Relaxed crystal structures

Cd2FeSbO6 (R3), relaxed in r2SCAN:
{"group": "R3", "cell": {"a": 5.352, "c": 14.938}, "sites": [["Cd", "3a", 0, 0, 0], ["Cd", "3a", 0, 0, 0.2692], ["Fe", "3a", 0, 0, 0.4799], ["Sb", "3a", 0, 0, 0.7886], ["O", "9b", 0.0105, 0.6231, 0.056], ["O", "9b", 0.0542, 0.3552, 0.539]]}

Cd2FeSbO6 (P21/c), relaxed in r2SCAN:
{"group": "P2_1/c", "cell": {"a": 5.381, "b": 5.493, "c": 9.416, "beta": 124.57}, "sites": [["Cd", "4e", 0.2365, 0.0442, 0.7483], ["Fe", "2a", 0, 0, 0], ["Sb", "2d", 0.5, 0, 0.5], ["O", "4e", 0.1486, 0.2013, 0.447], ["O", "4e", 0.247, 0.7042, 0.4438], ["O", "4e", 0.3574, 0.0395, 0.2535]]}
